Relaxed point defects in As4S3 (Pnma)

Each is one defect in a periodic cell, named by the atoms that it adds and removes. Nearby atoms may have rearranged, and its site needn't be the most stable one. Unless it was free, the lattice is the bulk crystal's, which may come from another functional.

One interstitial B atom (As32BS24, charge +1), loosely relaxed in r2SCAN+rVV10:
57
Lattice="-9.1478 -7.9493 0 9.1478 -7.9493 0 0 -7.9493 10.1966" pbc="T T T"
As -5.924 -9.825 0.574
As 2.957 -9.683 0.706
As 0.609 -5.799 0.72
As 0.282 -13.978 0.769
S 6.213 -7.727 0.813
S -2.975 -12.285 0.911
S -2.931 -7.845 1.025
S -2.88 -4.45 0.98
S 0.597 -9.37 1.151
S 1.046 -2.003 1.157
B 0.34 -7.566 1.849
As -1.275 -15.246 2.231
As -1.274 -12.735 2.277
As -1.163 -4.892 2.298
As 3.526 -6.892 2.378
As -1.568 -7.357 2.749
As 3.23 -15.052 2.835
As 3.318 -12.551 2.944
As -5.64 -12.401 2.9
S 1.581 -7.597 3.366
S 5.571 -9.888 3.885
S -7.55 -12.141 4.044
S 1.467 -15.469 4.124
S -3.694 -9.899 4.071
S 1.586 -12.098 4.259
As -4.4 -13.998 4.359
As 4.76 -13.918 4.447
As -1.394 -17.92 4.473
As -1.526 -10.139 4.656
As 1.207 -6.036 5.194
As 1.403 -13.837 5.676
As 4.424 -10.004 5.78
S 7.656 -11.713 5.896
S -1.463 -16.298 6.045
S -5.895 -14.38 5.988
S -1.748 -11.903 6.037
As -4.834 -9.946 5.97
S 3.569 -13.964 6.319
S -1.469 -8.552 6.251
As 5.935 -11.324 7.251
As -3.202 -16.763 7.36
As -3.419 -11.419 7.416
As -3.22 -8.928 7.563
As 1.397 -16.604 7.826
As 1.461 -11.089 7.918
As 1.363 -8.587 7.989
As 1.103 -19.066 8.165
S -0.834 -21.861 9.044
S -0.714 -13.974 9.114
S 3.216 -11.468 9.223
As -0.421 -17.423 9.299
S 3.029 -16.114 9.276
S -6.086 -16.047 9.337
As -0.117 -9.938 9.465
As 6.125 -13.943 9.57
S 2.67 -19.482 9.713
As -2.88 -14.12 9.706

One interstitial B atom (As32BS24, charge -1), loosely relaxed in r2SCAN+rVV10:
57
Lattice="-9.1478 -7.9493 0 9.1478 -7.9493 0 0 -7.9493 10.1966" pbc="T T T"
As -6.15 -9.941 0.474
S -3.447 -7.937 0.581
As 0.175 -13.852 0.676
S 6.296 -7.946 0.715
As 3.045 -9.918 0.83
As 0.279 -5.874 0.798
S -3.238 -12.515 0.871
S -3.085 -4.422 0.945
S 0.817 -2.086 1.027
S 0.845 -10.023 1.284
B -2.373 -8.193 1.992
As -1.237 -15.3 2.119
As -1.489 -12.81 2.218
As -1.297 -4.672 2.278
As -0.821 -7.052 2.652
As 3.126 -13.002 2.791
As -5.958 -12.488 2.948
As 3.707 -6.99 2.949
S -2.808 -9.609 2.992
As -5.951 -7.548 3.047
S 5.483 -10.197 3.933
S 1.372 -12.466 4.044
S -7.721 -12.408 4.293
S 2.161 -7.808 4.305
S 1.453 -15.82 4.376
As -1.496 -17.864 4.507
As 4.65 -14.053 4.457
As -4.217 -13.39 4.486
As -0.974 -9.574 4.545
As 1.284 -13.998 5.69
S -1.353 -11.335 5.839
As 4.345 -10.207 5.837
As 1.661 -6.16 5.757
S -1.778 -16.091 5.872
As -4.883 -9.94 5.861
S -1.547 -7.923 5.904
S -1.374 -19.43 6.114
S 3.452 -13.896 6.319
S -5.365 -13.669 6.367
As -3.447 -16.615 7.241
As -3.263 -11.019 7.213
As -3.436 -8.601 7.169
As 6.01 -11.149 7.43
As 1.096 -8.837 7.815
As 1.276 -11.335 7.855
As 1.535 -19.157 8.072
As 1.389 -16.685 8.104
S -0.964 -21.856 8.969
S -6.364 -16.229 9.148
S -0.916 -14.032 9.096
S 3.025 -11.652 9.216
As -0.357 -10.172 9.336
S 3.151 -19.552 9.537
As -0.177 -18.024 9.513
As 6.006 -14.151 9.509
S 2.963 -16.146 9.57
As -3.098 -13.967 9.571

One interstitial B atom (As32BS24, charge -3), loosely relaxed in r2SCAN+rVV10:
57
Lattice="-9.1478 -7.9493 0 9.1478 -7.9493 0 0 -7.9493 10.1966" pbc="T T T"
As 3.277 -10.061 0.412
S -2.622 -7.768 0.537
S 6.06 -7.762 0.499
As 0.404 -5.731 0.846
S -2.984 -4.396 0.801
As -6.473 -9.849 0.903
S -3.215 -12.275 0.984
S 1.143 -9.843 1.088
S 0.451 -1.995 1.142
As 0.037 -14.468 1.232
As -1.177 -12.471 1.97
As -1.121 -7.264 2.083
As -1.385 -4.772 2.302
As -5.874 -12.885 2.793
As 3.606 -7.435 3.002
As 3.902 -14.831 3.063
As 3.508 -12.398 3.223
As -1.253 -14.554 3.278
S 6.005 -9.932 3.639
S -3.57 -10.129 3.706
S 2.008 -15.705 3.797
S 1.423 -12.267 3.974
S 1.429 -4.63 4.043
S 1.829 -7.969 4.241
As -1.404 -10.024 4.353
As -4.295 -13.838 4.489
As -1.402 -17.446 4.782
As 0.748 -14.205 4.956
As 4.758 -13.557 5.069
As -4.768 -9.986 5.566
As 1.423 -6.227 5.63
S -1.558 -8.212 5.67
S -1.493 -11.554 6.006
As 4.157 -10.245 5.996
S -1.394 -19.197 6.34
S -5.593 -13.864 6.309
S -2.073 -15.88 6.371
S 3.224 -13.909 6.552
As -3.334 -8.523 6.988
As -3.246 -11.014 7.255
As 5.857 -11.199 7.539
As 2.183 -10.812 7.537
As -3.758 -16.718 7.556
As 1.292 -17.284 7.663
As 1.273 -19.737 8.205
As 1.457 -8.525 8.153
S 7.627 -14.13 8.611
S 3.092 -16.638 8.812
S -0.531 -13.634 9.037
As -2.744 -13.903 9.393
As -0.534 -9.271 9.381
S 3.054 -19.968 9.524
As -0.141 -18.177 9.505
As 5.58 -13.835 9.52
S 3.055 -11.446 9.542
S -6.288 -15.969 9.821
B 7.854 -15.37 10.07

One interstitial B atom (As32BS24, charge -2, atomic moments summing to 0.6 μB), loosely relaxed in r2SCAN+rVV10:
57
Lattice="-9.1478 -7.9493 0 9.1478 -7.9493 0 0 -7.9493 10.1966" pbc="T T T"
As -5.967 -10.023 0.524
As 0.227 -13.904 0.587
S -2.978 -12.134 0.711
As 2.971 -9.642 0.666
S -3.059 -7.863 0.81
S 6.106 -7.59 0.831
As 0.633 -6.027 0.791
S -2.765 -4.509 1.131
S 0.998 -2.062 1.097
S 0.718 -9.555 1.316
B 0.312 -7.81 1.89
As -1.281 -12.568 2.07
As -1.331 -15.065 2.157
As -1.093 -5.196 2.447
As -1.668 -7.637 2.585
As 3.268 -15.147 2.768
As 3.264 -12.636 2.803
As 3.168 -7.037 2.773
As -5.71 -12.555 3.083
S 1.033 -7.421 3.607
S 5.529 -10.015 3.744
S 1.546 -15.605 4.096
S 1.526 -12.233 4.138
S -3.804 -9.939 4.185
As 4.772 -13.912 4.324
As 7.721 -10.085 4.292
As -4.325 -14.108 4.359
S -7.264 -11.971 4.654
As -1.604 -10.116 4.668
As 1.428 -13.942 5.609
S -1.47 -16.268 5.694
As 4.422 -9.901 5.663
S 7.619 -11.712 5.839
As -7.378 -13.69 6.104
S -1.778 -11.837 6.131
As -4.876 -9.893 6.129
S 3.607 -13.952 6.216
S -1.461 -8.46 6.188
S -5.229 -13.851 6.498
As -3.123 -16.623 7.13
As 5.947 -11.165 7.187
As -3.406 -11.293 7.562
As -3.174 -8.782 7.575
As 1.275 -16.573 7.831
As 1.348 -11.139 7.851
As 1.431 -8.625 7.911
As 1.14 -19.007 8.03
S -0.943 -21.868 8.898
S -0.686 -13.921 9.132
As -0.439 -17.572 9.158
S 3.065 -11.649 9.166
S -5.996 -16.23 9.277
S 2.98 -15.975 9.317
As -0.14 -9.888 9.395
As 6.031 -13.891 9.495
S 2.865 -19.423 9.587
As -2.856 -14.009 9.66

One interstitial B atom (As32BS24, atomic moments summing to 0.5 μB), loosely relaxed in r2SCAN+rVV10:
57
Lattice="-9.1478 -7.9493 0 9.1478 -7.9493 0 0 -7.9493 10.1966" pbc="T T T"
As -5.952 -9.921 0.568
As 0.256 -14.014 0.698
As 2.949 -9.675 0.656
As 0.605 -5.944 0.714
S -2.932 -12.194 0.825
S 6.114 -7.64 0.823
S -3.042 -7.833 0.896
S 0.606 -9.474 1.124
S -2.789 -4.46 1.075
S 1.01 -2.036 1.128
B 0.292 -7.714 1.819
As -1.335 -15.195 2.197
As -1.25 -12.691 2.19
As -1.104 -5.082 2.374
As -1.636 -7.536 2.637
As 3.249 -7.02 2.561
As 3.225 -15.091 2.794
As 3.342 -12.588 2.883
As -5.689 -12.509 2.944
S 1.258 -7.593 3.466
S 5.569 -9.934 3.853
S 1.474 -15.468 4.11
S -3.768 -9.935 4.119
S 1.63 -12.102 4.216
As -4.371 -14.107 4.304
As -1.396 -17.97 4.429
As 4.782 -13.963 4.38
S -7.346 -11.95 4.354
As -1.577 -10.148 4.623
As 1.441 -13.825 5.653
As 4.416 -9.926 5.749
S -1.442 -16.283 5.932
As -7.604 -13.579 5.856
S 7.62 -11.705 5.915
S -1.759 -11.897 6.042
As -4.833 -9.918 6.06
S -1.432 -8.526 6.179
S -5.47 -14.051 6.26
S 3.614 -13.967 6.266
As -3.174 -16.669 7.274
As 5.913 -11.228 7.257
As -3.371 -11.358 7.475
As -3.146 -8.864 7.549
As 1.337 -16.606 7.801
As 1.41 -11.116 7.897
As 1.399 -8.609 7.953
As 1.113 -19.085 8.07
S -0.879 -21.903 8.986
S -0.739 -13.931 9.087
S 2.979 -16.098 9.232
S 3.144 -11.556 9.212
As -0.415 -17.529 9.293
S -6.049 -16.139 9.323
As -0.137 -9.917 9.429
As 6.085 -13.893 9.541
S 2.702 -19.464 9.613
As -2.898 -14.027 9.677

One interstitial B atom (As32BS24, charge +2, atomic moments summing to 0.6 μB), loosely relaxed in r2SCAN+rVV10:
57
Lattice="-9.1478 -7.9493 0 9.1478 -7.9493 0 0 -7.9493 10.1966" pbc="T T T"
As -6.069 -9.971 0.591
As 0.262 -14.029 0.746
As 3.037 -9.731 0.692
S -2.907 -12.176 0.832
S 6.11 -7.612 0.843
As 0.531 -5.816 0.891
S -2.907 -7.771 0.958
S -2.846 -4.333 0.962
S 0.882 -2.033 1.11
S 0.642 -9.418 1.187
B 0.396 -7.672 1.965
As -1.343 -15.186 2.244
As -1.229 -12.675 2.211
As -1.221 -4.809 2.371
As 3.543 -7.08 2.481
As -1.597 -7.285 2.684
As 3.228 -15.063 2.842
As 3.327 -12.564 2.941
As -5.56 -12.542 2.854
S 1.549 -7.677 3.507
S 5.653 -9.897 3.914
S -7.479 -12.194 3.971
S -3.634 -9.919 3.96
S 1.456 -15.468 4.115
S 1.59 -12.096 4.233
As -4.363 -14.076 4.406
As 4.744 -13.923 4.465
As -1.332 -17.886 4.571
As -1.487 -10.218 4.608
As 1.23 -5.984 5.259
As 1.378 -13.828 5.658
As 4.441 -9.961 5.77
As -4.829 -9.826 5.825
S -5.875 -14.323 6.044
S 7.669 -11.662 6.013
S -1.447 -16.24 6.103
S -1.802 -11.91 6.052
S -1.407 -8.548 6.115
S 3.537 -13.941 6.323
As 5.904 -11.253 7.304
As -3.225 -16.69 7.371
As -3.488 -11.278 7.353
As -3.197 -8.794 7.409
As 1.435 -16.635 7.817
As 1.356 -11.132 7.876
As 1.395 -8.63 7.958
As 1.142 -19.104 8.172
S -0.856 -21.908 9.021
S -0.617 -14.025 9.206
As -0.366 -17.461 9.325
S 3.07 -16.155 9.271
S 3.028 -11.63 9.251
S -6.07 -16.186 9.358
As -0.209 -9.898 9.377
As 6.102 -13.865 9.538
S 2.7 -19.534 9.729
As -2.832 -13.987 9.687

One interstitial Li atom (As32LiS24, charge +1), loosely relaxed in r2SCAN+rVV10:
57
Lattice="-9.1478 -7.9493 0 9.1478 -7.9493 0 0 -7.9493 10.1966" pbc="T T T"
Li 9.063 -7.971 0.001
As 3.198 -9.871 0.629
As -6.265 -9.792 0.564
As 0.115 -6.057 0.745
S -3.12 -7.759 0.788
S -3.233 -12.348 0.89
S -3.135 -4.377 0.918
As 0.291 -13.382 0.968
S 6.57 -7.75 0.961
S 0.673 -2.209 0.991
S 1.016 -9.892 1.185
As -1.438 -7.355 2.181
As -1.546 -12.467 2.338
As -1.446 -4.859 2.279
As -1.118 -14.911 2.471
As 3.151 -12.693 2.842
As 3.252 -7.106 2.796
As 3.378 -15.192 2.891
As -5.992 -12.562 2.902
S -3.588 -9.978 3.911
S 5.538 -9.912 3.917
S 1.348 -12.433 4.126
S 1.556 -7.65 4.124
S 1.709 -15.805 4.227
S -7.702 -12.229 4.267
As -4.416 -13.825 4.372
As 4.747 -13.772 4.414
As -1.438 -17.802 4.518
As -1.424 -9.76 4.534
As 1.396 -14.094 5.654
As 1.433 -6.027 5.685
As -4.763 -10.063 5.792
As 4.393 -10.038 5.809
S 7.702 -11.593 5.944
S -1.739 -8.054 5.964
S -1.598 -16.178 6.073
S -1.386 -11.415 6.071
S -5.539 -13.946 6.277
S 3.556 -13.871 6.285
As 5.751 -16.598 7.322
As 5.976 -11.281 7.291
As -3.298 -16.739 7.39
As -3.179 -11.147 7.369
As 1.073 -8.911 7.742
As 1.537 -11.352 7.832
As 1.43 -19.032 7.946
As 1.402 -16.535 8.009
S -1.015 -13.956 9.028
S -0.732 -21.668 9.196
As -0.325 -10.495 9.207
S 3.134 -19.48 9.299
S -6.639 -16.067 9.267
S 3.208 -11.46 9.297
S 3.089 -16.093 9.385
As -0.129 -17.824 9.476
As -3.203 -13.964 9.562
As 6.204 -14.035 9.644

One interstitial Li atom (As32LiS24, charge -1), loosely relaxed in r2SCAN+rVV10:
57
Lattice="-9.1478 -7.9493 0 9.1478 -7.9493 0 0 -7.9493 10.1966" pbc="T T T"
As -6.079 -9.885 0.381
As 0.173 -13.741 0.595
As 0.22 -5.988 0.738
Li -2.382 -9.906 0.856
As 3.209 -9.728 0.878
S 6.297 -7.89 0.925
S -3.241 -12.499 0.966
S -3.168 -7.436 0.979
S -2.909 -4.102 0.959
S 0.902 -1.982 0.999
S 1.071 -9.923 1.523
As -1.11 -15.205 2.16
As -1.408 -12.724 2.257
As -1.348 -7.158 2.279
As -1.208 -4.658 2.278
As 3.089 -13.15 2.714
As 3.257 -6.694 2.685
As -5.899 -12.167 3.083
As -5.806 -7.677 3.099
S -3.108 -9.97 3.224
S 5.428 -10.018 4.01
S 1.544 -7.352 3.956
S 1.375 -12.684 4.058
As 4.772 -14.02 4.344
As -4.377 -13.627 4.393
S -7.649 -11.97 4.432
As -1.521 -17.813 4.519
S 1.692 -16.022 4.536
As -1.318 -9.725 4.457
As 1.432 -5.905 5.676
As 1.478 -14.152 5.773
S -1.648 -16.049 5.908
As 4.352 -9.985 5.941
S -1.42 -11.461 5.958
As -4.989 -10.195 6.046
S -1.899 -8.128 6.001
S -1.432 -19.407 6.107
S -5.535 -13.959 6.259
S 3.669 -13.857 6.263
As -3.29 -16.515 7.323
As -3.183 -11.253 7.342
As 5.642 -16.757 7.434
As 6.003 -11.076 7.459
As 2.305 -18.898 7.651
As 1.184 -8.799 7.737
As 1.282 -11.307 7.827
As 1.188 -16.811 8.284
S -1.064 -21.891 8.95
S -6.247 -16.191 9.045
S -0.952 -13.905 9.043
S 3.035 -11.639 9.181
As -0.275 -10.054 9.315
S 3.399 -19.363 9.571
S 2.805 -16.002 9.574
As 5.962 -14.181 9.626
As -3.117 -13.711 9.639
As -0.017 -18.371 9.839

One interstitial Li atom (As32LiS24, atomic moments summing to 0.5 μB), loosely relaxed in r2SCAN+rVV10:
57
Lattice="-9.1478 -7.9493 0 9.1478 -7.9493 0 0 -7.9493 10.1966" pbc="T T T"
Li 9.075 -7.939 0.018
As 3.188 -9.903 0.623
As -6.281 -9.827 0.588
As 0.123 -6.065 0.749
S 6.478 -7.86 0.813
S -3.156 -7.705 0.809
S -3.312 -12.353 0.871
S -3.091 -4.32 0.898
S 0.654 -2.212 0.982
As 0.24 -13.402 1.112
S 1.006 -9.891 1.188
As -1.458 -7.327 2.192
As -1.416 -4.828 2.268
As -1.146 -14.993 2.429
As -1.616 -12.626 2.424
As 3.22 -7.143 2.802
As 3.293 -15.114 2.891
As -5.972 -12.598 2.892
As 3.239 -12.615 2.92
S -3.677 -9.962 3.888
S 5.577 -9.863 3.908
S 1.491 -7.655 4.11
S -7.695 -12.227 4.24
S 1.632 -15.641 4.265
S 1.531 -12.227 4.28
As -4.437 -13.889 4.386
As 4.804 -13.84 4.415
As -1.403 -17.787 4.524
As -1.493 -9.917 4.466
As 1.482 -13.944 5.735
As 1.376 -6.021 5.662
As -4.813 -10.003 5.793
As 4.428 -9.971 5.804
S 7.701 -11.582 5.95
S -1.629 -8.216 5.937
S -1.521 -11.603 5.965
S -1.536 -16.155 6.074
S -5.603 -13.98 6.276
S 3.665 -13.905 6.318
As -3.258 -11.219 7.3
As 5.977 -11.245 7.3
As -3.307 -8.715 7.31
As -3.247 -16.7 7.386
As 1.567 -11.227 7.779
As 1.117 -8.805 7.783
As 1.39 -19.068 7.957
As 1.411 -16.567 7.99
S -1.004 -13.952 9.033
As -0.303 -10.437 9.129
S -0.711 -21.685 9.156
S 3.085 -19.534 9.318
S 3.122 -16.151 9.346
S 3.233 -11.46 9.277
S -6.584 -16.027 9.376
As -0.135 -17.824 9.479
As 6.235 -14.039 9.617
As -3.195 -13.925 9.565
